Relaxed structures: amorphous Ta50Si43Ti7 oxide

A learned potential made each cell by melting and quenching, and DFT then relaxed it at 0 K.

A cell of the glass, with its volume free (O72Si14Ta16Ti2), relaxed in r2SCAN+rVV10:
104
Lattice="11.3213 0 0 0 11.3213 0 0 0 11.3213" pbc="T T T"
Ti 6.525 5.325 0.112
O 10.991 9.042 0.144
O 10.494 4.009 0.247
O 7.417 9.175 0.17
O 10.156 1.319 0.253
Si 11.214 2.53 0.399
O 5.829 3.747 0.385
Ta 3.553 9.389 0.481
O 8.064 2.63 0.733
O 4.696 1.492 1.108
O 8.242 5.194 1.216
O 5.394 6.229 1.216
O 5.004 10.12 1.346
O 2.424 10.887 1.286
Ta 3.437 6.176 1.585
O 2.906 8.087 1.596
O 3.403 4.261 1.718
O 0.731 2.31 1.787
Si 7.718 9.19 1.791
Si 10.784 9.253 1.756
O 9.261 8.836 2.079
O 11.071 10.805 2.133
Ta 5.78 0.374 2.279
Ta 7.817 3.367 2.419
O 7.386 10.659 2.386
Ta 1.385 0.439 2.482
O 6.794 8.102 2.527
O 0.486 8.305 2.557
O 1.826 5.956 2.751
O 6.78 1.903 2.898
O 2.747 1.754 3.146
Ta 2.364 3.563 3.145
O 9.457 3.051 3.212
O 6.563 4.589 3.197
O 4.388 6.674 3.37
Ta 6.541 6.473 3.483
Si 1.056 7.176 3.566
O 4.908 0.217 3.916
O 0.709 3.927 3.998
O 8.397 6.461 3.96
O 1.803 10.644 3.96
O 11.078 6.65 4.33
O 3.45 4.038 4.535
O 2.197 7.667 4.625
O 0.557 1.37 4.745
Ta 10.591 3.035 4.825
Si 9.657 6.28 4.972
O 5.97 6.701 5.213
Ta 3.978 7.222 5.207
Si 1.581 0.197 5.314
O 9.756 4.699 5.318
Si 4.657 0.771 5.448
O 9.199 1.846 5.615
O 5.028 2.339 5.651
O 3.066 0.647 5.806
O 4.561 8.876 5.804
O 9.441 7.285 6.227
O 3.638 5.781 6.344
Ta 4.153 3.876 6.403
O 5.676 11.254 6.389
O 0.879 10.609 6.45
O 11.113 3.095 6.832
O 7.383 8.895 6.973
Ta 9.612 2.231 7.411
O 2.86 3.008 7.424
Si 8.363 7.668 7.377
Ta 5.592 9.585 7.368
O 8.197 3.59 7.474
O 5.526 4.254 7.602
O 7.576 6.282 7.693
O 10.356 0.508 7.872
Si 0.342 10.919 7.944
O 3.809 10.257 7.958
O 5.216 7.827 8.101
Ti 7.173 4.697 8.374
O 1.632 0.511 8.589
O 9.186 8.055 8.746
O 0.115 9.584 8.804
O 3.349 6.339 8.955
Si 3.035 11.048 9.07
O 1.537 4.473 9.248
O 6.162 10.109 9.213
Ta 2.328 2.742 9.277
O 9.454 2.482 9.361
O 0.843 7.009 9.372
Si 4.711 7.081 9.398
O 3.796 1.092 9.628
O 6.758 2.323 9.668
Si 2.011 5.943 9.733
O 5.815 5.929 9.835
Ta 10.723 8.099 9.853
O 8.549 11.006 9.946
O 8.139 4.855 10.139
O 3.801 3.431 10.174
O 2.644 10.041 10.249
Si 7.118 10.388 10.449
Ta 8.507 1.5 10.586
O 1.029 2.303 10.569
Ta 5.209 2.166 10.741
O 4.449 8.081 10.666
O 10.01 6.556 10.915
Si 9.341 5.134 11.249
O 6.616 0.437 11.291
O 2.417 6.009 11.295

A cell of the glass, with its volume free (O72Si14Ta16Ti2), relaxed in r2SCAN+rVV10:
104
Lattice="11.4266 0 0 0 11.4266 0 0 0 11.4266" pbc="T T T"
O 2.326 8.586 0.15
Ta 8.419 0.583 0.177
O 11.305 9.75 0.432
Ta 9.921 6.505 0.526
O 6.668 0.099 0.728
O 3.765 4.592 0.741
O 4.412 10.086 0.729
Si 6.033 10.03 0.92
O 9.008 1.87 1.42
O 8.453 5.725 1.471
O 9.253 10.831 1.583
O 11.231 5.411 1.707
O 4.611 7.44 1.651
O 2.562 11.107 1.71
Ta 2.999 8.701 1.931
O 10.041 7.861 2.002
Ta 10.824 9.496 2.207
O 6.089 4.94 2.295
Ta 4.295 5.708 2.271
O 2.409 6.833 2.342
O 6.358 9.548 2.436
O 0.158 0.212 2.487
O 1.238 9.129 2.628
O 2 2.01 2.84
Si 7.64 5.23 2.755
Si 1.723 0.434 2.878
Ta 9.78 0.895 2.924
Ta 0.886 5.72 3.128
O 2.449 4.472 3.217
O 10.661 2.489 3.442
O 8.559 4.045 3.425
O 3.831 9.288 3.7
O 9.957 10.317 3.831
O 7.605 6.357 3.899
Si 2.586 3.01 3.971
O 5.363 0.27 4.096
O 4.164 2.665 4.15
O 4.412 5.946 4.134
O 0.376 7.276 4.073
Si 9.958 3.737 4.208
Ta 5.881 9.804 4.299
O 8.665 1.086 4.434
O 11.144 4.804 4.35
O 2.116 11.346 4.372
Si 5.075 1.608 4.972
O 6.134 8.059 5.071
O 7.522 10.25 5.051
O 6.478 2.411 5.238
Ti 2.927 10.016 5.319
O 1.858 2.968 5.394
Si 7.111 6.795 5.362
O 2.278 6.343 5.569
Si 1.031 7.365 5.574
Ta 9.318 10.804 5.628
O 11.011 0.325 5.702
O 9.476 3.352 5.734
O 1.623 8.867 5.759
O 4.713 10.016 6.034
O 6.141 5.745 6.139
Ta 4.2 5.882 6.052
Ta 8.047 2.25 6.222
O 8.471 7.015 6.216
O 4.487 1.185 6.421
O 11.212 7.081 6.544
O 9.754 9.24 6.505
O 3.807 4.252 6.745
O 8.506 0.585 6.947
Si 9.766 7.667 6.917
Ti 0.867 0.257 6.999
O 2.657 10.91 7.066
Ta 2.041 3.436 7.337
O 4.044 7.07 7.547
O 0.925 4.72 7.589
O 1.068 1.826 7.743
Ta 4.631 11.128 7.763
O 7.445 2.949 7.871
O 11.289 10.938 8.244
O 5.846 9.744 8.42
O 5.867 0.956 8.547
O 9.657 7.604 8.499
Si 6.739 2.183 9.13
Si 3.871 6.819 9.145
O 2.847 3.274 9.191
O 7.174 7.533 9.229
O 0.744 8.92 9.529
O 3.744 11.05 9.496
O 4.46 5.391 9.605
O 2.325 6.849 9.576
Si 6.085 8.672 9.622
Si 8.692 7.236 9.719
O 4.658 7.986 9.924
O 5.795 3.157 10.008
Ta 11.421 10.561 10.117
O 7.864 1.692 10.169
O 9.121 5.775 10.318
O 9.655 11.21 10.404
Ta 4.085 3.742 10.474
Si 1.377 7.775 10.488
O 1.385 0.282 10.682
O 9.136 8.083 11.041
O 6.617 9.272 11.043
O 0.249 6.896 11.18
Ta 3.208 0.1 11.253
O 3.779 1.807 11.356

A cell of the glass, with its volume free (O67Si13Ta14Ti3), relaxed in r2SCAN+rVV10:
97
Lattice="10.9618 0 0 0 10.9618 0 0 0 10.9618" pbc="T T T"
O 0.814 5.219 0.245
Si 1.979 8.346 0.158
O 9.837 9.446 0.273
O 6.208 1.942 0.561
O 5.377 10.131 0.639
Si 8.54 8.58 0.664
Ta 10.79 0.038 0.783
O 9.202 7.112 0.975
O 1.469 9.626 1.092
O 9.505 4.537 1.227
Ta 2.46 5.393 1.26
O 3.472 1.319 1.383
O 1.905 7.318 1.465
O 5.677 7.828 1.517
O 0.805 1.424 1.831
O 2.333 3.653 1.952
Si 6.607 2.017 2.104
O 7.894 9.242 2.068
Si 2.296 2.055 2.208
O 4.025 5.896 2.351
O 8.15 2.43 2.455
Ta 9.386 5.912 2.511
Ta 5.784 9.655 2.51
O 7.433 5.892 2.649
O 6.231 0.548 2.744
O 10.106 10.667 2.694
O 5.727 3.212 2.784
Ti 2.247 9.022 2.909
O 3.939 9.661 2.891
Ta 5.704 6.492 3.094
O 0.284 5.746 3.158
O 9.437 7.656 3.637
O 2.07 1.9 3.834
Ta 9.114 9.465 3.776
O 1.372 10.273 3.756
Si 8.714 2.92 3.916
O 5.949 8.168 3.871
Ti 0.51 0.921 4.042
O 9.379 4.443 4.054
O 9.878 1.889 4.288
O 2.235 7.876 4.29
Si 5.897 3.577 4.362
O 5.703 5.172 4.535
O 7.538 10.172 4.563
O 7.366 3.015 4.852
O 4.746 2.733 5.09
Ta 0.295 5.13 5.053
O 2.158 5.521 5.208
O 10.062 9.935 5.353
O 5.346 0.07 5.583
Si 2.697 7.013 5.566
O 4.288 7.171 5.741
O 0.686 0.916 5.958
O 0.584 3.53 5.954
Si 6.701 10.223 5.966
Si 4.748 1.493 6.114
O 10.745 6.373 6.291
O 6.494 8.706 6.411
O 3.218 1.247 6.486
Ti 1.925 2.487 6.831
O 2.013 7.514 6.974
Ta 10.747 10.592 7.055
O 7.458 0.091 7.151
O 5.69 2.004 7.336
Ta 5.436 7.36 7.291
O 3.015 3.792 7.548
O 10.218 8.792 7.719
O 6.937 6.32 7.819
O 1.456 10.229 7.89
Ta 0.446 7.412 8.038
Si 6.749 1.145 8.214
O 4.26 6.065 8.16
O 9.945 0.753 8.294
O 1.566 1.829 8.456
O 5.136 8.587 8.663
O 7.889 2.086 8.875
O 10.684 5.922 8.89
Si 1.929 0.354 9.036
O 5.965 4.217 9.048
Ta 4.072 4.358 9.009
Si 6.849 5.566 9.284
O 5.921 0.419 9.369
Si 9.352 1.757 9.45
O 10.223 3.13 9.582
O 3.335 0.023 9.688
O 1.162 8.012 9.763
O 4.051 2.602 9.903
O 8.294 5.226 9.863
O 0.831 0.258 10.212
O 5.97 6.496 10.294
Ta 10.095 4.82 10.37
Ta 5.472 8.348 10.549
O 7.419 8.688 10.492
O 3.374 5.161 10.624
Ta 4.664 1.044 10.737
O 3.552 8.322 10.781
O 9.406 1.102 10.933

A cell of the glass, with its volume free (O70Si13Ta16Ti2), relaxed in r2SCAN+rVV10:
101
Lattice="11.2827 0 0 0 11.2827 0 0 0 11.2827" pbc="T T T"
Ta 8.197 3.995 0.125
Ti 10.632 1.69 0.151
O 10.324 11.149 0.346
Si 0.24 10.072 0.416
Si 6.48 8.827 0.505
O 1.392 5.603 0.588
O 11.106 8.514 0.698
O 8.082 8.973 0.832
O 9.636 4.849 0.897
O 6.658 4.521 1.148
O 6.142 1.319 1.163
O 5.974 7.483 1.27
O 5.734 10.086 1.257
Ta 0.204 4.525 1.612
O 2.04 7.927 1.694
O 10.505 2.415 1.839
O 0.964 10.396 1.872
O 8.084 2.865 2.143
Si 6.344 0.004 2.155
Si 8.441 9.331 2.402
O 2.378 1.327 2.481
O 7.878 10.881 2.549
O 11.243 6.353 2.561
Ta 0.305 8.148 2.648
O 1.416 3.665 2.688
Si 6.202 7.441 2.903
O 9.947 9.166 2.922
Si 2.05 11.081 2.864
O 3.265 10.06 3.039
Ta 6.75 4.108 3.067
O 7.558 8.261 3.262
O 6.276 5.911 3.43
O 5.554 0.313 3.506
Ta 9.431 2.651 3.556
O 10.398 4.368 3.605
O 5.024 8.233 3.636
O 5.461 2.91 3.663
Ta 2 2.412 4.101
O 11.159 1.89 4.183
O 1.293 8.508 4.206
Ta 3.263 8.549 4.253
O 1.349 11.25 4.326
O 8.057 3.899 4.384
Si 5.138 1.519 4.501
O 3.005 3.982 4.452
O 3.222 6.661 4.575
O 8.654 1.42 4.801
O 3.577 1.493 4.827
Si 10.718 5.161 5.025
O 0.986 5.537 5.147
Si 2.606 5.337 5.231
O 9.657 6.354 5.274
Ta 0.075 0.45 5.69
O 6.091 1.419 5.815
O 3.508 9.335 5.916
O 10.045 10.44 5.917
O 1.297 2.422 6.03
O 10.449 4.064 6.195
Ti 7.787 1.485 6.44
O 3.237 5.084 6.694
Si 9.014 6.677 6.753
O 10.321 1.655 6.912
O 8.7 8.241 6.893
O 1.278 11.102 6.946
Si 0.04 2.951 6.975
O 7.697 5.775 7.11
O 7.524 2.971 7.513
Si 3.987 9.123 7.463
O 5.528 9.705 7.529
O 7.9 11.236 7.496
O 4.152 7.558 7.729
Ta 9.692 9.747 7.72
O 10.144 6.211 7.833
O 11.194 8.562 7.848
O 1.559 6.478 7.892
Ta 7.005 4.57 8.39
Ta 3.367 5.936 8.397
Si 0.14 7.038 8.372
O 0.55 3.297 8.454
O 5.269 5.16 8.513
O 3.023 9.891 8.499
O 2.495 1.393 8.643
O 10.811 10.915 8.745
Ta 6.733 10.209 8.843
Ta 1.492 11.05 8.882
O 8.467 9.533 9.2
O 2.818 4.415 9.493
O 5.904 0.439 9.653
Ta 1.885 2.816 9.808
O 8.116 5.093 9.838
O 0.143 7.039 9.978
O 6.476 3.201 10.1
O 3.051 7.056 10.106
O 6.138 8.984 10.218
O 0.925 1.078 10.416
O 1.345 9.79 10.519
Ta 5.432 1.852 10.793
O 3.651 2.251 10.832
O 9.068 2.397 10.784
Ta 1.591 7.34 11.183
O 0.588 3.305 11.257
